Relaxed crystal structures

Ru3O4 (C2/m), relaxed in r2SCAN:
{"group": "C2/m", "cell": {"a": 23.943, "b": 2.963, "c": 4.763, "beta": 95.82}, "sites": [["Ru", "4i", 0.045, 0, 0.1919], ["Ru", "4i", 0.2496, 0, 0.2154], ["Ru", "4i", 0.4552, 0, 0.307], ["O", "4i", 0.0917, 0, 0.8748], ["O", "4i", 0.2108, 0, 0.5696], ["O", "4i", 0.3025, 0, 0.9345], ["O", "4i", 0.4085, 0, 0.6256]]}

Ru3O4 (Fd-3m), relaxed in r2SCAN:
{"group": "Fd-3m", "origin": 2, "cell": {"a": 8.635}, "sites": [["Ru", "8a", 0.125, 0.125, 0.125], ["Ru", "16d", 0.5, 0.5, 0.5], ["O", "32e", 0.2622, 0.2622, 0.2622]]}

Ru3O4 (P21/c), relaxed in r2SCAN:
{"group": "P2_1/c", "cell": {"a": 25.272, "b": 4.417, "c": 5.492, "beta": 91.76}, "sites": [["Ru", "4e", 0.051, 0, 0.8475], ["Ru", "4e", 0.153, -0.0004, 0.5424], ["Ru", "4e", 0.2552, 0.0019, 0.2376], ["Ru", "4e", 0.3587, -0.0104, 0.9216], ["Ru", "4e", 0.4424, 0.7289, 0.9946], ["Ru", "4e", 0.4699, 0.2516, 0.2303], ["O", "4e", 0.0826, 0.301, 0.061], ["O", "4e", 0.1845, 0.3021, 0.7562], ["O", "4e", 0.2853, 0.2956, 0.4571], ["O", "4e", 0.3918, 0.3302, 0.1285], ["O", "4e", 0.0195, 0.699, 0.6337], ["O", "4e", 0.1215, 0.699, 0.3287], ["O", "4e", 0.2232, 0.7009, 0.0233], ["O", "4e", 0.3265, 0.6897, 0.7136]]}

Ru3O4 (C2221), relaxed in r2SCAN:
{"group": "C222_1", "cell": {"a": 4.621, "b": 75.457, "c": 4.382}, "sites": [["Ru", "4a", 0.3412, 0, 0], ["Ru", "8c", 0.8446, 0.0171, 0.0042], ["Ru", "8c", 0.3507, 0.0353, -0.0101], ["Ru", "4b", 0, 0.0528, 0.25], ["Ru", "4b", 0, 0.4249, 0.25], ["Ru", "4b", 0, 0.0953, 0.25], ["Ru", "4b", 0, 0.3837, 0.25], ["Ru", "4b", 0, 0.1367, 0.25], ["Ru", "4b", 0, 0.3426, 0.25], ["Ru", "4b", 0, 0.1779, 0.25], ["Ru", "4b", 0, 0.3015, 0.25], ["Ru", "4b", 0, 0.2191, 0.25], ["Ru", "4b", 0, 0.2603, 0.25], ["O", "8c", 0.3053, 0.053, 0.5756], ["O", "8c", 0.8077, 0.075, 0.4498], ["O", "8c", 0.3103, 0.0956, 0.5508], ["O", "8c", 0.81, 0.1161, 0.4512], ["O", "8c", 0.3098, 0.1368, 0.5477], ["O", "8c", 0.8098, 0.1573, 0.4529], ["O", "8c", 0.3103, 0.1779, 0.5474], ["O", "8c", 0.8105, 0.1985, 0.4525], ["O", "8c", 0.3104, 0.2191, 0.5473], ["O", "8c", 0.8105, 0.2397, 0.4526]]}

Ru3O4 (P2/m), relaxed in r2SCAN:
{"group": "P2/m", "cell": {"a": 60.831, "b": 3.071, "c": 4.52, "beta": 88.37}, "sites": [["Ru", "1a", 0, 0, 0], ["Ru", "2n", 0.0371, 0.5, 0.4858], ["Ru", "2m", 0.0743, 0, 0.9716], ["Ru", "2n", 0.1114, 0.5, 0.4575], ["Ru", "2m", 0.1486, 0, 0.9433], ["Ru", "2n", 0.1857, 0.5, 0.429], ["Ru", "2m", 0.2229, 0, 0.9152], ["Ru", "2n", 0.26, 0.5, 0.4008], ["Ru", "2m", 0.2971, 0, 0.8867], ["Ru", "2n", 0.3342, 0.5, 0.3741], ["Ru", "2m", 0.3711, 0, 0.8534], ["Ru", "2n", 0.413, 0.5, 0.3871], ["Ru", "2m", 0.4179, 0, 0.8365], ["Ru", "2n", 0.4494, 0.5, 0.6792], ["Ru", "2m", 0.4489, 0, 0.2023], ["Ru", "2n", 0.483, 0.5, 0.3329], ["Ru", "2m", 0.4829, 0, 0.8328], ["O", "2n", 0.0146, 0.5, 0.7976], ["O", "2m", 0.0225, 0, 0.2946], ["O", "2m", 0.0518, 0, 0.6771], ["O", "2n", 0.0596, 0.5, 0.1741], ["O", "2n", 0.0889, 0.5, 0.7692], ["O", "2m", 0.0968, 0, 0.2661], ["O", "2m", 0.1261, 0, 0.6487], ["O", "2n", 0.1339, 0.5, 0.1457], ["O", "2n", 0.1632, 0.5, 0.741], ["O", "2m", 0.1711, 0, 0.2379], ["O", "2m", 0.2004, 0, 0.6203], ["O", "2n", 0.2082, 0.5, 0.1173], ["O", "2n", 0.2375, 0.5, 0.7123], ["O", "2m", 0.2454, 0, 0.2093], ["O", "2m", 0.2746, 0, 0.593], ["O", "2n", 0.2825, 0.5, 0.0903], ["O", "2n", 0.3117, 0.5, 0.6834], ["O", "2m", 0.3198, 0, 0.1805], ["O", "2m", 0.3484, 0, 0.5667], ["O", "2n", 0.3572, 0.5, 0.0662], ["O", "2n", 0.3842, 0.5, 0.633], ["O", "2m", 0.3963, 0, 0.1588]]}

Ru3O4 (P21/c), relaxed in r2SCAN:
{"group": "P2_1/c", "cell": {"a": 31.264, "b": 4.494, "c": 5.434, "beta": 91.42}, "sites": [["Ru", "2a", 0, 0, 0], ["Ru", "4e", 0.0821, 0.0001, 0.6876], ["Ru", "4e", 0.1641, 0.0002, 0.3747], ["Ru", "4e", 0.2461, -0.0006, 0.0617], ["Ru", "4e", 0.3278, -0.0014, 0.7551], ["Ru", "4e", 0.4167, 0.2443, 0.8838], ["Ru", "4e", 0.4363, 0.7613, 0.1164], ["Ru", "4e", 0.4884, 0.2434, 0.1255], ["O", "4e", 0.025, 0.3053, 0.2084], ["O", "4e", 0.107, 0.3054, 0.8958], ["O", "4e", 0.189, 0.3067, 0.5818], ["O", "4e", 0.2712, 0.3103, 0.2647], ["O", "4e", 0.3532, 0.3152, 0.9584], ["O", "4e", 0.057, 0.6947, 0.4792], ["O", "4e", 0.1392, 0.6942, 0.1672], ["O", "4e", 0.2214, 0.6922, 0.8552], ["O", "4e", 0.3037, 0.6882, 0.548], ["O", "4e", 0.3884, 0.6522, 0.3332]]}

Ru3O4 (Pmn21), relaxed in r2SCAN:
{"group": "Pmn2_1", "cell": {"a": 3.043, "b": 56.477, "c": 4.517}, "sites": [["Ru", "2a", 0, 0.3838, 0], ["Ru", "2a", 0, 0.302, -0.014], ["Ru", "2a", 0, 0.2214, -0.0126], ["Ru", "2a", 0, 0.1409, -0.0125], ["Ru", "2a", 0, 0.0604, -0.0125], ["Ru", "2a", 0, 0.9799, -0.0125], ["Ru", "2a", 0, 0.8993, -0.0125], ["Ru", "2a", 0, 0.8188, -0.0127], ["Ru", "2a", 0, 0.7383, -0.0125], ["Ru", "2a", 0, 0.6576, -0.0084], ["Ru", "2a", 0, 0.4274, 0.1729], ["Ru", "2a", 0, 0.4633, 0.5306], ["Ru", "2a", 0, 0.4997, 0.1873], ["Ru", "2a", 0, 0.5368, 0.5329], ["Ru", "2a", 0, 0.572, 0.1797], ["O", "2a", 0, 0.3558, 0.7025], ["O", "2a", 0, 0.3269, 0.2816], ["O", "2a", 0, 0.2774, 0.6882], ["O", "2a", 0, 0.2459, 0.2876], ["O", "2a", 0, 0.197, 0.6864], ["O", "2a", 0, 0.1653, 0.2888], ["O", "2a", 0, 0.1165, 0.6862], ["O", "2a", 0, 0.0848, 0.2887], ["O", "2a", 0, 0.036, 0.6863], ["O", "2a", 0, 0.0043, 0.2888], ["O", "2a", 0, 0.9555, 0.6863], ["O", "2a", 0, 0.9237, 0.2887], ["O", "2a", 0, 0.8749, 0.6862], ["O", "2a", 0, 0.8432, 0.2888], ["O", "2a", 0, 0.7944, 0.6865], ["O", "2a", 0, 0.7627, 0.2877], ["O", "2a", 0, 0.7137, 0.688], ["O", "2a", 0, 0.6828, 0.2836], ["O", "2a", 0, 0.6306, 0.719], ["O", "2a", 0, 0.6059, 0.2414]]}

Ru3O4 (C2/m), relaxed in r2SCAN:
{"group": "I2/m", "cell": {"a": 5.336, "b": 3.111, "c": 9.105, "beta": 89.6}, "sites": [["Ru", "2a", 0, 0, 0], ["Ru", "4i", 0.9934, 0, 0.2714], ["O", "4i", 0.3379, 0, 0.376], ["O", "4i", 0.3159, 0, 0.8653]]}

Ru3O4 (P2/m), relaxed in r2SCAN:
{"group": "P2/m", "cell": {"a": 63.777, "b": 3.06, "c": 4.317, "beta": 87.71}, "sites": [["Ru", "1a", 0, 0, 0], ["Ru", "2n", 0.0367, 0.5, 0.4784], ["Ru", "2m", 0.0734, 0, 0.9566], ["Ru", "2n", 0.1101, 0.5, 0.435], ["Ru", "2m", 0.1468, 0, 0.9132], ["Ru", "2n", 0.1835, 0.5, 0.3915], ["Ru", "2m", 0.2202, 0, 0.87], ["Ru", "2n", 0.2568, 0.5, 0.3482], ["Ru", "2m", 0.2935, 0, 0.826], ["Ru", "2n", 0.3302, 0.5, 0.3057], ["Ru", "2m", 0.3665, 0, 0.7776], ["Ru", "2n", 0.4063, 0.5, 0.2983], ["Ru", "2m", 0.4197, 0, 0.7954], ["Ru", "2m", 0.4416, 0, 0.2902], ["Ru", "2n", 0.4524, 0.5, 0.7768], ["Ru", "2n", 0.4772, 0.5, 0.2649], ["Ru", "2m", 0.4882, 0, 0.7569], ["O", "2n", 0.0137, 0.5, 0.783], ["O", "2m", 0.023, 0, 0.2775], ["O", "2m", 0.0504, 0, 0.6793], ["O", "2n", 0.0597, 0.5, 0.1737], ["O", "2n", 0.0871, 0.5, 0.7396], ["O", "2m", 0.0964, 0, 0.234], ["O", "2m", 0.1238, 0, 0.6357], ["O", "2n", 0.1331, 0.5, 0.1302], ["O", "2n", 0.1604, 0.5, 0.6963], ["O", "2m", 0.1698, 0, 0.1908], ["O", "2m", 0.1971, 0, 0.5924], ["O", "2n", 0.2065, 0.5, 0.0869], ["O", "2n", 0.2338, 0.5, 0.6526], ["O", "2m", 0.2432, 0, 0.1473], ["O", "2m", 0.2705, 0, 0.5501], ["O", "2n", 0.2799, 0.5, 0.0444], ["O", "2n", 0.3071, 0.5, 0.6084], ["O", "2m", 0.3166, 0, 0.1029], ["O", "2m", 0.3437, 0, 0.5062], ["O", "2n", 0.3534, 0.5, 0.0026], ["O", "2n", 0.3801, 0.5, 0.5594], ["O", "2m", 0.3922, 0, 0.0429]]}

Ru3O4 (Pmn21), relaxed in r2SCAN:
{"group": "Pmn2_1", "cell": {"a": 3.053, "b": 57.976, "c": 4.338}, "sites": [["Ru", "2a", 0, 0.383, 0], ["Ru", "2a", 0, 0.3019, -0.0105], ["Ru", "2a", 0, 0.2214, -0.01], ["Ru", "2a", 0, 0.1409, -0.0101], ["Ru", "2a", 0, 0.0604, -0.0102], ["Ru", "2a", 0, 0.9799, -0.0101], ["Ru", "2a", 0, 0.8994, -0.0101], ["Ru", "2a", 0, 0.8189, -0.0102], ["Ru", "2a", 0, 0.7384, -0.0101], ["Ru", "2a", 0, 0.6579, -0.0081], ["Ru", "2a", 0, 0.4183, 0.3472], ["Ru", "2a", 0, 0.4672, 0.8412], ["Ru", "2a", 0, 0.4941, 0.3397], ["Ru", "2a", 0, 0.545, 0.8325], ["Ru", "2a", 0, 0.5697, 0.3375], ["O", "2a", 0, 0.356, 0.704], ["O", "2a", 0, 0.3271, 0.2799], ["O", "2a", 0, 0.2767, 0.6985], ["O", "2a", 0, 0.2465, 0.2815], ["O", "2a", 0, 0.1962, 0.6983], ["O", "2a", 0, 0.166, 0.2817], ["O", "2a", 0, 0.1157, 0.698], ["O", "2a", 0, 0.0855, 0.2817], ["O", "2a", 0, 0.0352, 0.6981], ["O", "2a", 0, 0.005, 0.2815], ["O", "2a", 0, 0.9547, 0.6981], ["O", "2a", 0, 0.9245, 0.2817], ["O", "2a", 0, 0.8742, 0.6979], ["O", "2a", 0, 0.844, 0.2817], ["O", "2a", 0, 0.7937, 0.6982], ["O", "2a", 0, 0.7635, 0.2813], ["O", "2a", 0, 0.7132, 0.6986], ["O", "2a", 0, 0.6833, 0.28], ["O", "2a", 0, 0.6318, 0.7117], ["O", "2a", 0, 0.6033, 0.2442]]}

Ru3O4 (P-1), relaxed in r2SCAN:
{"group": "P-1", "cell": {"a": 4.383, "b": 5.555, "c": 18.867, "alpha": 86.43, "beta": 84.62, "gamma": 89.96}, "sites": [["Ru", "1a", 0, 0, 0], ["Ru", "1e", 0.5, 0.5, 0], ["Ru", "2i", 0.0532, 0.3445, 0.8629], ["Ru", "2i", 0.1089, 0.6897, 0.7279], ["Ru", "2i", 0.2217, 0.0084, 0.581], ["Ru", "2i", 0.226, 0.4584, 0.5814], ["Ru", "2i", 0.2657, 0.7574, 0.4657], ["Ru", "2i", 0.2829, 0.2602, 0.4612], ["Ru", "2i", 0.3856, 0.8095, 0.2758], ["Ru", "2i", 0.4437, 0.1528, 0.1374], ["O", "2i", 0.0452, 0.2766, 0.3723], ["O", "2i", 0.1165, 0.7815, 0.3684], ["O", "2i", 0.1236, 0.5982, 0.2304], ["O", "2i", 0.1667, 0.9497, 0.0944], ["O", "2i", 0.1936, 0.0973, 0.2307], ["O", "2i", 0.2216, 0.2954, 0.9569], ["O", "2i", 0.2572, 0.4495, 0.0944], ["O", "2i", 0.2782, 0.6402, 0.8195], ["O", "2i", 0.3137, 0.7966, 0.957], ["O", "2i", 0.357, 0.9664, 0.6809], ["O", "2i", 0.3671, 0.141, 0.818], ["O", "2i", 0.3915, 0.4627, 0.6797]]}

Ru3O4 (P-1), relaxed in r2SCAN:
{"group": "P-1", "cell": {"a": 4.359, "b": 5.545, "c": 31.544, "alpha": 87.97, "beta": 86.81, "gamma": 90.06}, "sites": [["Ru", "1a", 0, 0, 0], ["Ru", "1e", 0.5, 0.5, 0], ["Ru", "2i", 0.9671, 0.668, 0.0821], ["Ru", "2i", 0.4672, 0.1679, 0.0821], ["Ru", "2i", 0.9343, 0.3357, 0.164], ["Ru", "2i", 0.4344, 0.8352, 0.1641], ["Ru", "2i", 0.9035, 0.0046, 0.2461], ["Ru", "2i", 0.4003, 0.5018, 0.2462], ["Ru", "2i", 0.8706, 0.6731, 0.3266], ["Ru", "2i", 0.366, 0.1721, 0.329], ["Ru", "2i", 0.7864, 0.3691, 0.4141], ["Ru", "2i", 0.7764, 0.913, 0.4141], ["Ru", "2i", 0.278, 0.1383, 0.4417], ["Ru", "2i", 0.2862, 0.6343, 0.4402], ["Ru", "2i", 0.7529, 0.62, 0.4871], ["Ru", "2i", 0.7503, 0.1343, 0.4887], ["O", "2i", 0.7872, 0.708, 0.0256], ["O", "2i", 0.6924, 0.208, 0.0256], ["O", "2i", 0.1803, 0.9598, 0.0564], ["O", "2i", 0.2745, 0.4597, 0.0565], ["O", "2i", 0.7538, 0.376, 0.1077], ["O", "2i", 0.6602, 0.8761, 0.1077], ["O", "2i", 0.1481, 0.6275, 0.1384], ["O", "2i", 0.241, 0.1273, 0.1385], ["O", "2i", 0.7197, 0.0446, 0.19], ["O", "2i", 0.6277, 0.5435, 0.1898], ["O", "2i", 0.1165, 0.2943, 0.2203], ["O", "2i", 0.2071, 0.794, 0.2204], ["O", "2i", 0.6852, 0.7131, 0.2721], ["O", "2i", 0.5977, 0.2128, 0.2729], ["O", "2i", 0.0965, 0.9568, 0.3016], ["O", "2i", 0.1657, 0.4554, 0.3018], ["O", "2i", 0.628, 0.4019, 0.3547], ["O", "2i", 0.594, 0.9028, 0.3555], ["O", "2i", 0.0449, 0.6473, 0.3865], ["O", "2i", 0.1101, 0.1506, 0.3841]]}
